Relaxed structures from a DFT study of CH4 adsorbed on β-Si3N4(0001) with 6.0 NH2 and 6.0 NH per nm²

They can include metastable forms and reference structures, such as a clean host or a free molecule. Learned potentials proposed many of the starting structures, and made any amorphous part.

A slab (CH49N69Si45), relaxed in r2SCAN+rVV10 with the first 60 atoms held:
164
Lattice="13.1581 0 0 -6.5791 11.3953 0 0 0 26" pbc="T T F"
H 10.907 0.976 5
H 6.859 1.361 5
H 1.971 1.461 5
H 4.328 4.775 5
H 0.28 5.159 5
H 8.55 5.26 5
H -2.251 8.573 5
H 6.859 8.957 5
H 1.971 9.058 5
H 4.546 1.866 5.36
H -0.657 2.727 5.36
H 9.268 3.005 5.359
H -2.033 5.664 5.36
H 5.922 6.525 5.36
H 2.689 6.803 5.359
H 4.546 9.463 5.36
H -0.657 10.323 5.36
H -3.89 10.602 5.359
N 8.772 0 6.197
Si 10.487 0.212 6.197
Si 7.731 1.379 6.197
Si 1.52 2.207 6.197
N -0.203 2.392 6.197
N 4.609 2.426 6.197
N 8.752 2.779 6.197
N 2.193 3.798 6.197
Si 3.908 4.011 6.197
Si 1.152 5.177 6.197
Si 8.099 6.006 6.197
N -1.97 6.225 6.197
N 6.376 6.191 6.197
N 2.173 6.577 6.197
N -4.386 7.597 6.197
Si -2.672 7.809 6.197
Si 7.731 8.975 6.197
Si 1.52 9.804 6.197
N -0.203 9.989 6.197
N 4.609 10.023 6.197
N -4.406 10.375 6.197
N 4.386 0 7.649
N 10.985 1.02 7.649
N 1.97 1.372 7.649
N 6.782 1.406 7.649
Si 5.059 1.591 7.649
Si -1.152 2.42 7.649
Si 9.251 3.586 7.649
N -2.193 3.799 7.649
N 4.406 4.818 7.649
N 0.203 5.205 7.649
N 8.549 5.171 7.649
Si -1.52 5.389 7.649
Si 5.427 6.218 7.649
Si 2.672 7.384 7.649
N 4.386 7.597 7.649
N -2.173 8.617 7.649
N 1.97 8.969 7.649
N 6.782 9.003 7.649
Si 5.059 9.188 7.649
Si -1.152 10.017 7.649
Si -3.908 11.183 7.649
N 8.772 0 9.131
Si 10.493 0.2 9.102
Si 7.738 1.39 9.102
Si 1.506 2.208 9.102
N -0.219 2.392 9.095
N 4.617 2.413 9.095
N 8.76 2.792 9.095
N 2.193 3.798 9.131
Si 3.914 3.998 9.102
Si 1.159 5.189 9.102
Si 8.085 6.006 9.102
N -1.962 6.212 9.095
N 6.36 6.19 9.095
N 2.181 6.59 9.095
N -4.386 7.597 9.131
Si -2.665 7.797 9.102
Si 7.738 8.987 9.102
Si 1.506 9.805 9.102
N -0.219 9.989 9.095
N 4.617 10.01 9.095
N -4.399 10.389 9.095
N 10.99 1.002 10.556
N 1.951 1.376 10.557
N 6.795 1.42 10.557
Si 5.075 1.587 10.557
Si -1.164 2.408 10.556
Si 9.246 3.602 10.556
N -2.193 3.799 10.648
N 4.411 4.8 10.557
N 0.216 5.218 10.556
N 8.531 5.175 10.557
Si -1.504 5.385 10.556
Si 5.416 6.206 10.557
Si 2.667 7.4 10.556
N 4.386 7.596 10.649
N -2.168 8.599 10.557
N 1.953 8.973 10.556
N 6.795 9.016 10.556
Si 5.075 9.184 10.557
Si -1.163 10.005 10.557
Si -3.912 11.199 10.557
N 4.386 0 10.651
N -0.159 2.421 11.938
N 4.561 2.452 11.939
N 8.754 2.725 11.938
N -2.017 6.25 11.938
N 6.421 6.218 11.939
N 2.174 6.523 11.938
N -0.157 10.016 11.938
N 4.563 10.049 11.938
N -4.405 10.321 11.938
Si 10.477 0.227 12.02
Si 7.725 1.363 12.019
Si 1.535 2.209 12.019
Si 3.897 4.025 12.02
Si 1.144 5.161 12.02
Si 8.116 6.007 12.02
Si -2.682 7.822 12.018
Si 7.723 8.959 12.019
Si 1.538 9.806 12.019
N 8.773 0 12.183
N 2.192 3.798 12.184
N -4.386 7.596 12.184
H 4.14 1.819 12.619
H 9.51 2.681 12.62
H -0.499 3.097 12.62
H -2.434 5.617 12.62
H 2.93 6.479 12.621
H 6.081 6.894 12.622
H 4.146 9.416 12.621
H -3.647 10.273 12.618
H -0.492 10.699 12.618
N 10.917 1.129 13.427
N 6.722 1.29 13.423
N 2.096 1.377 13.424
N 4.337 4.926 13.428
N 0.143 5.091 13.427
N 8.677 5.175 13.427
N -2.239 8.725 13.425
N 6.723 8.889 13.428
N 2.099 8.974 13.427
H 1.792 0.424 13.562
H 11.897 1.333 13.563
H 6.046 2.027 13.56
H 8.365 4.224 13.562
H 5.317 5.129 13.564
H -0.524 5.837 13.562
H 1.786 8.023 13.561
H -1.258 8.926 13.557
H 6.056 9.636 13.562
H 10.483 0.809 14.282
H 7.2 1.057 14.282
H 2.062 1.908 14.282
H 3.901 4.607 14.283
H 0.637 4.875 14.282
H 8.614 5.71 14.282
H -2.671 8.409 14.282
H 7.219 8.678 14.282
H 2.035 9.509 14.282
H -2.227 11.199 14.787
C 4.361 0.201 15.799
H 4.487 1.282 15.756
H -3.159 11.361 16.295
H -1.394 11.158 16.36

A slab (CH49N69Si45), relaxed in r2SCAN+rVV10 with the first 60 atoms held:
164
Lattice="13.1581 0 0 -6.5791 11.3953 0 0 0 26" pbc="T T F"
H 10.907 0.976 5
H 6.859 1.361 5
H 1.971 1.461 5
H 4.328 4.775 5
H 0.28 5.159 5
H 8.55 5.26 5
H -2.251 8.573 5
H 6.859 8.957 5
H 1.971 9.058 5
H 4.546 1.866 5.36
H -0.657 2.727 5.36
H 9.268 3.005 5.359
H -2.033 5.664 5.36
H 5.922 6.525 5.36
H 2.689 6.803 5.359
H 4.546 9.463 5.36
H -0.657 10.323 5.36
H -3.89 10.602 5.359
N 8.772 0 6.197
Si 10.487 0.212 6.197
Si 7.731 1.379 6.197
Si 1.52 2.207 6.197
N -0.203 2.392 6.197
N 4.609 2.426 6.197
N 8.752 2.779 6.197
N 2.193 3.798 6.197
Si 3.908 4.011 6.197
Si 1.152 5.177 6.197
Si 8.099 6.006 6.197
N -1.97 6.225 6.197
N 6.376 6.191 6.197
N 2.173 6.577 6.197
N -4.386 7.597 6.197
Si -2.672 7.809 6.197
Si 7.731 8.975 6.197
Si 1.52 9.804 6.197
N -0.203 9.989 6.197
N 4.609 10.023 6.197
N -4.406 10.375 6.197
N 4.386 0 7.649
N 10.985 1.02 7.649
N 1.97 1.372 7.649
N 6.782 1.406 7.649
Si 5.059 1.591 7.649
Si -1.152 2.42 7.649
Si 9.251 3.586 7.649
N -2.193 3.799 7.649
N 4.406 4.818 7.649
N 0.203 5.205 7.649
N 8.549 5.171 7.649
Si -1.52 5.389 7.649
Si 5.427 6.218 7.649
Si 2.672 7.384 7.649
N 4.386 7.597 7.649
N -2.173 8.617 7.649
N 1.97 8.969 7.649
N 6.782 9.003 7.649
Si 5.059 9.188 7.649
Si -1.152 10.017 7.649
Si -3.908 11.183 7.649
N 8.772 0 9.131
Si 10.493 0.2 9.102
Si 7.738 1.391 9.102
Si 1.506 2.208 9.102
N -0.219 2.392 9.095
N 4.617 2.413 9.095
N 8.76 2.792 9.095
N 2.193 3.798 9.131
Si 3.914 3.999 9.102
Si 1.159 5.189 9.102
Si 8.085 6.007 9.102
N -1.962 6.212 9.095
N 6.36 6.19 9.095
N 2.181 6.591 9.095
N -4.386 7.597 9.131
Si -2.665 7.797 9.102
Si 7.738 8.987 9.102
Si 1.506 9.805 9.102
N -0.219 9.989 9.095
N 4.617 10.01 9.095
N -4.399 10.389 9.095
N 10.99 1.002 10.557
N 1.952 1.377 10.556
N 6.795 1.421 10.556
Si 5.076 1.587 10.557
Si -1.163 2.408 10.556
Si 9.247 3.602 10.556
N -2.193 3.799 10.648
N 4.411 4.801 10.556
N 0.216 5.218 10.557
N 8.531 5.175 10.556
Si -1.504 5.386 10.556
Si 5.416 6.207 10.557
Si 2.667 7.4 10.557
N 4.386 7.597 10.649
N -2.168 8.599 10.557
N 1.952 8.973 10.557
N 6.794 9.016 10.556
Si 5.075 9.184 10.556
Si -1.163 10.005 10.557
Si -3.912 11.199 10.557
N 4.386 0 10.651
N -0.158 2.42 11.938
N 4.562 2.453 11.938
N 8.755 2.726 11.937
N 6.421 6.218 11.938
N -2.017 6.25 11.938
N 2.174 6.524 11.939
N -0.157 10.017 11.939
N 4.562 10.049 11.938
N -4.406 10.321 11.938
Si 10.477 0.227 12.02
Si 7.725 1.364 12.019
Si 1.537 2.21 12.019
Si 3.897 4.026 12.019
Si 1.144 5.162 12.02
Si 8.116 6.007 12.019
Si -2.682 7.823 12.019
Si 7.723 8.959 12.019
Si 1.538 9.806 12.02
N 8.772 0 12.184
N 2.193 3.799 12.184
N -4.387 7.596 12.183
H 4.141 1.821 12.618
H 9.51 2.682 12.62
H -0.498 3.097 12.621
H -2.433 5.617 12.621
H 2.93 6.48 12.621
H 6.082 6.894 12.621
H 4.146 9.416 12.621
H -3.647 10.27 12.617
H -0.494 10.7 12.618
N 10.917 1.129 13.427
N 6.723 1.294 13.423
N 2.099 1.375 13.425
N 4.337 4.927 13.428
N 0.143 5.091 13.428
N 8.677 5.175 13.427
N -2.244 8.728 13.423
N 6.722 8.889 13.427
N 2.098 8.975 13.428
H 1.784 0.425 13.559
H 11.896 1.334 13.563
H 6.051 2.034 13.564
H 8.364 4.224 13.562
H 5.317 5.131 13.562
H -0.524 5.838 13.562
H 1.784 8.024 13.564
H -1.268 8.945 13.56
H 6.055 9.636 13.562
H 10.482 0.81 14.282
H 7.201 1.055 14.281
H 2.047 1.908 14.282
H 3.905 4.604 14.282
H 0.638 4.877 14.282
H 8.616 5.711 14.282
H -2.685 8.43 14.282
H 7.218 8.676 14.282
H 2.039 9.511 14.282
H 4.289 0.09 14.758
H -1.145 10.669 15.839
C -2.004 11.337 15.796
H 4.839 0.899 16.244
H -2.834 10.897 16.348

A slab (CH49N69Si45), relaxed in r2SCAN+rVV10 with the first 60 atoms held:
164
Lattice="13.1581 0 0 -6.5791 11.3953 0 0 0 26" pbc="T T F"
H 10.907 0.976 5
H 6.859 1.361 5
H 1.971 1.461 5
H 4.328 4.775 5
H 0.28 5.159 5
H 8.55 5.26 5
H -2.251 8.573 5
H 6.859 8.957 5
H 1.971 9.058 5
H 4.546 1.866 5.36
H -0.657 2.727 5.36
H 9.268 3.005 5.359
H -2.033 5.664 5.36
H 5.922 6.525 5.36
H 2.689 6.803 5.359
H 4.546 9.463 5.36
H -0.657 10.323 5.36
H -3.89 10.602 5.359
N 8.772 0 6.197
Si 10.487 0.212 6.197
Si 7.731 1.379 6.197
Si 1.52 2.207 6.197
N -0.203 2.392 6.197
N 4.609 2.426 6.197
N 8.752 2.779 6.197
N 2.193 3.798 6.197
Si 3.908 4.011 6.197
Si 1.152 5.177 6.197
Si 8.099 6.006 6.197
N -1.97 6.225 6.197
N 6.376 6.191 6.197
N 2.173 6.577 6.197
N -4.386 7.597 6.197
Si -2.672 7.809 6.197
Si 7.731 8.975 6.197
Si 1.52 9.804 6.197
N -0.203 9.989 6.197
N 4.609 10.023 6.197
N -4.406 10.375 6.197
N 4.386 0 7.649
N 10.985 1.02 7.649
N 1.97 1.372 7.649
N 6.782 1.406 7.649
Si 5.059 1.591 7.649
Si -1.152 2.42 7.649
Si 9.251 3.586 7.649
N -2.193 3.799 7.649
N 4.406 4.818 7.649
N 0.203 5.205 7.649
N 8.549 5.171 7.649
Si -1.52 5.389 7.649
Si 5.427 6.218 7.649
Si 2.672 7.384 7.649
N 4.386 7.597 7.649
N -2.173 8.617 7.649
N 1.97 8.969 7.649
N 6.782 9.003 7.649
Si 5.059 9.188 7.649
Si -1.152 10.017 7.649
Si -3.908 11.183 7.649
N 8.772 0 9.131
Si 10.493 0.2 9.102
Si 7.738 1.39 9.102
Si 1.506 2.208 9.102
N -0.219 2.392 9.095
N 4.617 2.413 9.095
N 8.76 2.792 9.095
N 2.193 3.799 9.131
Si 3.914 3.999 9.102
Si 1.159 5.189 9.102
Si 8.085 6.006 9.102
N -1.962 6.211 9.095
N 6.36 6.19 9.095
N 2.181 6.59 9.095
N -4.386 7.597 9.131
Si -2.665 7.797 9.102
Si 7.738 8.987 9.102
Si 1.506 9.805 9.102
N -0.219 9.989 9.095
N 4.617 10.01 9.095
N -4.399 10.389 9.095
N 4.386 0 10.649
N 10.991 1.002 10.556
N 1.952 1.377 10.557
N 6.795 1.42 10.557
Si 5.075 1.587 10.557
Si -1.163 2.409 10.557
Si 9.246 3.602 10.557
N -2.193 3.799 10.649
N 4.411 4.801 10.557
N 0.216 5.218 10.557
N 8.531 5.175 10.556
Si -1.504 5.386 10.557
Si 5.416 6.207 10.556
Si 2.667 7.4 10.557
N 4.386 7.596 10.648
N -2.168 8.6 10.557
N 1.952 8.973 10.557
N 6.795 9.017 10.556
Si 5.075 9.183 10.556
Si -1.163 10.005 10.557
Si -3.912 11.199 10.557
N -0.157 2.421 11.938
N 4.561 2.452 11.938
N 8.755 2.723 11.939
N 6.422 6.22 11.938
N -2.018 6.251 11.938
N 2.174 6.523 11.939
N -0.157 10.017 11.939
N 4.562 10.047 11.938
N -4.405 10.322 11.938
Si 10.477 0.225 12.018
Si 7.723 1.362 12.02
Si 1.537 2.209 12.02
Si 3.897 4.025 12.02
Si 1.144 5.161 12.02
Si 8.116 6.009 12.019
Si -2.682 7.824 12.019
Si 7.723 8.96 12.019
Si 1.537 9.806 12.019
N 8.773 0 12.183
N 2.193 3.799 12.184
N -4.386 7.598 12.183
H 4.143 1.819 12.62
H 9.513 2.676 12.618
H -0.497 3.098 12.62
H -2.436 5.618 12.62
H 2.931 6.479 12.621
H 6.082 6.898 12.62
H 4.144 9.415 12.62
H -3.648 10.277 12.62
H -0.496 10.695 12.621
N 10.922 1.124 13.428
N 6.721 1.291 13.427
N 2.098 1.377 13.427
N 4.339 4.927 13.427
N 0.142 5.091 13.427
N 8.677 5.173 13.423
N -2.242 8.726 13.427
N 6.722 8.89 13.427
N 2.098 8.974 13.428
H 8.364 4.221 13.548
H 1.787 0.425 13.56
H 11.904 1.325 13.553
H 6.053 2.038 13.552
H 5.319 5.134 13.559
H -0.525 5.838 13.559
H 1.786 8.023 13.561
H -1.262 8.933 13.56
H 6.053 9.635 13.559
H 10.504 0.783 14.282
H 7.227 1.104 14.282
H 2.033 1.911 14.282
H 3.91 4.603 14.283
H 0.638 4.882 14.282
H 8.611 5.699 14.284
H -2.673 8.403 14.282
H 7.218 8.68 14.282
H 2.03 9.51 14.282
H 9.511 2.838 15.219
H 7.858 3.153 15.796
C 8.856 2.831 16.088
H 8.803 1.824 16.502
H 9.25 3.507 16.845

A slab (CH49N69Si45), relaxed in r2SCAN+rVV10 with the first 60 atoms held:
164
Lattice="13.1581 0 0 -6.5791 11.3953 0 0 0 26" pbc="T T F"
H 10.907 0.976 5
H 6.859 1.361 5
H 1.971 1.461 5
H 4.328 4.775 5
H 0.28 5.159 5
H 8.55 5.26 5
H -2.251 8.573 5
H 6.859 8.957 5
H 1.971 9.058 5
H 4.546 1.866 5.36
H -0.657 2.727 5.36
H 9.268 3.005 5.359
H -2.033 5.664 5.36
H 5.922 6.525 5.36
H 2.689 6.803 5.359
H 4.546 9.463 5.36
H -0.657 10.323 5.36
H -3.89 10.602 5.359
N 8.772 0 6.197
Si 10.487 0.212 6.197
Si 7.731 1.379 6.197
Si 1.52 2.207 6.197
N -0.203 2.392 6.197
N 4.609 2.426 6.197
N 8.752 2.779 6.197
N 2.193 3.798 6.197
Si 3.908 4.011 6.197
Si 1.152 5.177 6.197
Si 8.099 6.006 6.197
N -1.97 6.225 6.197
N 6.376 6.191 6.197
N 2.173 6.577 6.197
N -4.386 7.597 6.197
Si -2.672 7.809 6.197
Si 7.731 8.975 6.197
Si 1.52 9.804 6.197
N -0.203 9.989 6.197
N 4.609 10.023 6.197
N -4.406 10.375 6.197
N 4.386 0 7.649
N 10.985 1.02 7.649
N 1.97 1.372 7.649
N 6.782 1.406 7.649
Si 5.059 1.591 7.649
Si -1.152 2.42 7.649
Si 9.251 3.586 7.649
N -2.193 3.799 7.649
N 4.406 4.818 7.649
N 0.203 5.205 7.649
N 8.549 5.171 7.649
Si -1.52 5.389 7.649
Si 5.427 6.218 7.649
Si 2.672 7.384 7.649
N 4.386 7.597 7.649
N -2.173 8.617 7.649
N 1.97 8.969 7.649
N 6.782 9.003 7.649
Si 5.059 9.188 7.649
Si -1.152 10.017 7.649
Si -3.908 11.183 7.649
N 8.772 0 9.131
Si 10.493 0.2 9.102
Si 7.738 1.39 9.102
Si 1.506 2.208 9.102
N -0.219 2.392 9.095
N 4.617 2.413 9.095
N 8.76 2.792 9.095
N 2.193 3.798 9.131
Si 3.914 3.999 9.102
Si 1.159 5.189 9.102
Si 8.085 6.006 9.102
N -1.962 6.211 9.095
N 6.36 6.19 9.095
N 2.181 6.59 9.095
N -4.386 7.597 9.131
Si -2.665 7.797 9.102
Si 7.738 8.987 9.102
Si 1.506 9.805 9.102
N -0.219 9.989 9.095
N 4.617 10.01 9.095
N -4.399 10.389 9.095
N 4.386 0 10.649
N 10.99 1.003 10.556
N 1.952 1.376 10.557
N 6.795 1.42 10.557
Si 5.075 1.587 10.557
Si -1.163 2.409 10.556
Si 9.246 3.602 10.557
N -2.193 3.799 10.649
N 4.411 4.801 10.557
N 0.216 5.218 10.557
N 8.531 5.175 10.556
Si -1.504 5.385 10.557
Si 5.416 6.207 10.557
Si 2.667 7.4 10.556
N 4.386 7.597 10.65
N -2.168 8.599 10.556
N 1.952 8.973 10.556
N 6.795 9.017 10.557
Si 5.075 9.184 10.557
Si -1.164 10.005 10.556
Si -3.912 11.199 10.556
N -0.157 2.421 11.938
N 4.562 2.452 11.939
N 8.753 2.725 11.938
N 6.422 6.219 11.939
N -2.016 6.25 11.939
N 2.175 6.523 11.939
N -0.158 10.018 11.938
N 4.561 10.05 11.939
N -4.404 10.321 11.938
Si 10.476 0.228 12.019
Si 7.723 1.363 12.019
Si 1.537 2.209 12.019
Si 3.897 4.026 12.02
Si 1.144 5.161 12.02
Si 8.117 6.007 12.019
Si -2.681 7.823 12.019
Si 7.725 8.959 12.018
Si 1.536 9.806 12.018
N 8.771 0 12.183
N 2.193 3.799 12.184
N -4.385 7.596 12.183
H 4.145 1.819 12.621
H 9.51 2.678 12.621
H -0.497 3.099 12.62
H -2.434 5.618 12.62
H 2.931 6.478 12.621
H 6.083 6.897 12.62
H 4.14 9.416 12.618
H -3.647 10.276 12.619
H -0.497 10.696 12.62
N 10.914 1.134 13.425
N 6.722 1.293 13.428
N 2.097 1.376 13.427
N 4.338 4.928 13.427
N 0.143 5.091 13.427
N 8.678 5.175 13.427
N -2.242 8.726 13.427
N 6.721 8.891 13.423
N 2.094 8.973 13.428
H 6.052 9.637 13.549
H 1.787 0.424 13.558
H 11.895 1.338 13.552
H 6.055 2.039 13.561
H 8.368 4.223 13.56
H 5.318 5.133 13.559
H -0.525 5.837 13.56
H 1.777 8.021 13.555
H -1.262 8.932 13.56
H 10.498 0.79 14.28
H 7.221 1.084 14.282
H 2.031 1.909 14.283
H 3.908 4.604 14.282
H 0.638 4.88 14.282
H 8.614 5.71 14.282
H -2.672 8.402 14.282
H 7.209 8.685 14.284
H 2.006 9.507 14.282
H 4.297 9.442 15.231
H 5.454 10.672 15.787
C 4.645 10.01 16.091
H 3.827 10.604 16.497
H 5.004 9.325 16.857
